Relaxed structures from a DFT study of AlBr adsorbed on Al-terminated γ-TiAl(110)

They can include metastable forms and reference structures, such as a clean host or a free molecule. Learned potentials proposed many of the starting structures, and made any amorphous part.

A slab (Al49BrTi36), relaxed in rev-vdW-DF2 with the first 48 atoms held:
86
Lattice="12.1905 0 0 -4.0635 11.2331 0 0 0 27.5" pbc="T T F"
Al 0 1.404 6
Al 4.064 1.404 6
Al 8.127 1.404 6
Al 0 4.212 6
Al 4.064 4.212 6
Al 8.127 4.212 6
Al 0 7.021 6
Al 4.064 7.021 6
Al 8.127 7.021 6
Al 0 9.829 6
Al 4.064 9.829 6
Al 8.127 9.829 6
Ti 2.032 0 7.404
Ti 6.095 0 7.404
Ti 10.159 0 7.404
Ti 2.032 2.808 7.404
Ti 6.095 2.808 7.404
Ti 10.159 2.808 7.404
Ti -2.032 5.617 7.404
Ti 2.032 5.617 7.404
Ti 6.095 5.617 7.404
Ti -2.032 8.425 7.404
Ti 2.032 8.425 7.404
Ti 6.095 8.425 7.404
Al 0 1.404 8.808
Al 4.064 1.404 8.808
Al 8.127 1.404 8.808
Al 0 4.212 8.808
Al 4.064 4.212 8.808
Al 8.127 4.212 8.808
Al 0 7.021 8.808
Al 4.064 7.021 8.808
Al 8.127 7.021 8.808
Al 0 9.829 8.808
Al 4.064 9.829 8.808
Al 8.127 9.829 8.808
Ti 2.032 0 10.212
Ti 6.095 0 10.212
Ti 10.159 0 10.212
Ti 2.032 2.808 10.212
Ti 6.095 2.808 10.212
Ti 10.159 2.808 10.212
Ti -2.032 5.617 10.212
Ti 2.032 5.617 10.212
Ti 6.095 5.617 10.212
Ti -2.032 8.425 10.212
Ti 2.032 8.425 10.212
Ti 6.095 8.425 10.212
Al 0.006 1.424 11.629
Al 4.063 1.399 11.643
Al 8.122 1.389 11.643
Al 0.005 4.228 11.643
Al 4.064 4.217 11.643
Al 8.121 4.192 11.629
Al -0.006 7.022 11.639
Al 4.073 7.023 11.638
Al 8.125 7.006 11.611
Al -0.009 9.827 11.638
Al 4.069 9.828 11.639
Al 8.129 9.844 11.611
Ti 2.001 0.015 13.035
Ti 10.202 0.01 13.039
Ti 10.159 2.808 13.045
Ti 6.126 5.602 13.035
Ti 10.115 5.606 13.039
Ti -2.109 8.423 13.015
Ti 2.032 8.425 13
Ti 6.172 8.427 13.015
Ti 2.037 2.84 13.056
Ti 6.09 2.776 13.056
Ti 2.045 5.657 13.092
Ti 2.019 11.193 13.091
Al 0.007 1.431 14.367
Al 4.039 1.394 14.377
Al 8.143 1.381 14.368
Al -0.016 4.236 14.368
Al 4.088 4.223 14.377
Al 8.12 4.186 14.367
Al -0.128 7.027 14.354
Al 4.197 7.03 14.357
Al 8.122 7.006 14.363
Al -0.133 9.82 14.357
Al 4.192 9.823 14.354
Al 8.132 9.843 14.364
Al 2.032 8.424 15.536
Br 2.032 8.426 17.82

A slab (Al49BrTi36), relaxed in rev-vdW-DF2 with the first 48 atoms held:
86
Lattice="12.1905 0 0 -4.0635 11.2331 0 0 0 27.5" pbc="T T F"
Al 0 1.404 6
Al 4.064 1.404 6
Al 8.127 1.404 6
Al 0 4.212 6
Al 4.064 4.212 6
Al 8.127 4.212 6
Al 0 7.021 6
Al 4.064 7.021 6
Al 8.127 7.021 6
Al 0 9.829 6
Al 4.064 9.829 6
Al 8.127 9.829 6
Ti 2.032 0 7.404
Ti 6.095 0 7.404
Ti 10.159 0 7.404
Ti 2.032 2.808 7.404
Ti 6.095 2.808 7.404
Ti 10.159 2.808 7.404
Ti -2.032 5.617 7.404
Ti 2.032 5.617 7.404
Ti 6.095 5.617 7.404
Ti -2.032 8.425 7.404
Ti 2.032 8.425 7.404
Ti 6.095 8.425 7.404
Al 0 1.404 8.808
Al 4.064 1.404 8.808
Al 8.127 1.404 8.808
Al 0 4.212 8.808
Al 4.064 4.212 8.808
Al 8.127 4.212 8.808
Al 0 7.021 8.808
Al 4.064 7.021 8.808
Al 8.127 7.021 8.808
Al 0 9.829 8.808
Al 4.064 9.829 8.808
Al 8.127 9.829 8.808
Ti 2.032 0 10.212
Ti 6.095 0 10.212
Ti 10.159 0 10.212
Ti 2.032 2.808 10.212
Ti 6.095 2.808 10.212
Ti 10.159 2.808 10.212
Ti -2.032 5.617 10.212
Ti 2.032 5.617 10.212
Ti 6.095 5.617 10.212
Ti -2.032 8.425 10.212
Ti 2.032 8.425 10.212
Ti 6.095 8.425 10.212
Al -0.005 1.389 11.642
Al 4.069 1.425 11.63
Al 8.127 1.4 11.643
Al -0.006 4.193 11.629
Al 4.069 4.227 11.643
Al 8.128 4.219 11.643
Al -0.002 7.006 11.611
Al 4.057 7.021 11.638
Al 8.136 7.025 11.639
Al 0.003 9.845 11.612
Al 4.054 9.828 11.637
Al 8.133 9.827 11.641
Ti 2.075 0.01 13.039
Ti 6.065 0.017 13.035
Ti 2.03 2.808 13.045
Ti -2 5.604 13.036
Ti 1.988 5.606 13.038
Ti -1.951 8.428 13.017
Ti 1.958 8.423 13.013
Ti 6.09 8.425 13
Ti 6.102 2.841 13.057
Ti 10.154 2.778 13.055
Ti 6.109 5.657 13.092
Ti 6.082 11.193 13.091
Al 0.015 1.38 14.368
Al 4.071 1.431 14.366
Al 8.104 1.395 14.376
Al -0.007 4.187 14.367
Al 4.048 4.235 14.368
Al 8.152 4.224 14.378
Al -0.003 7.007 14.363
Al 3.936 7.024 14.354
Al 8.259 7.032 14.357
Al 0.007 9.845 14.364
Al 3.93 9.821 14.357
Al 8.255 9.822 14.355
Al 6.097 8.426 15.536
Br 6.09 8.42 17.82
